Relaxed surfaces of Mg5Rh4Hg2 (I4/mmm)

Miller indices refer to the conventional cell with roughly a = 3.2 Å, c = 35.6 Å. A slab's termination, or an adsorbate's site, needn't be the most stable one. Unless it was free, the lattice is the bulk crystal's, which may come from another functional.

A (001) slab (8 Hg, 20 Mg and 16 Rh atoms), relaxed in r2SCAN with the first 32 atoms held:
44
Lattice="6.3618 0 0 0 6.3618 0 0 0 29.8786" pbc="T T F"
Hg 0 0 5.67
Hg 3.181 0 5.67
Hg 0 3.181 5.67
Hg 3.181 3.181 5.67
Mg 1.59 1.59 7.741
Mg 4.771 1.59 7.741
Mg 1.59 4.771 7.741
Mg 4.771 4.771 7.741
Rh 0 0 9.159
Rh 3.181 0 9.159
Rh 0 3.181 9.159
Rh 3.181 3.181 9.159
Mg 1.59 1.59 10.698
Mg 4.771 1.59 10.698
Mg 1.59 4.771 10.698
Mg 4.771 4.771 10.698
Rh 0 0 12.205
Rh 3.181 0 12.205
Rh 0 3.181 12.205
Rh 3.181 3.181 12.205
Mg 1.59 1.59 13.689
Mg 4.771 1.59 13.689
Mg 1.59 4.771 13.689
Mg 4.771 4.771 13.689
Rh 0 0 15.174
Rh 3.181 0 15.174
Rh 0 3.181 15.174
Rh 3.181 3.181 15.174
Mg 1.59 1.59 16.68
Mg 4.771 1.59 16.68
Mg 1.59 4.771 16.68
Mg 4.771 4.771 16.68
Rh 0.004 0.004 18.226
Rh 3.186 0.005 18.225
Rh 0.005 3.186 18.225
Rh 3.186 3.186 18.221
Mg 1.595 1.595 19.609
Mg 4.776 1.597 19.609
Mg 1.597 4.776 19.609
Mg 4.777 4.777 19.609
Hg 3.175 0.001 21.723
Hg 0.001 3.175 21.723
Hg 3.181 3.181 21.717
Hg 6.356 6.356 21.725
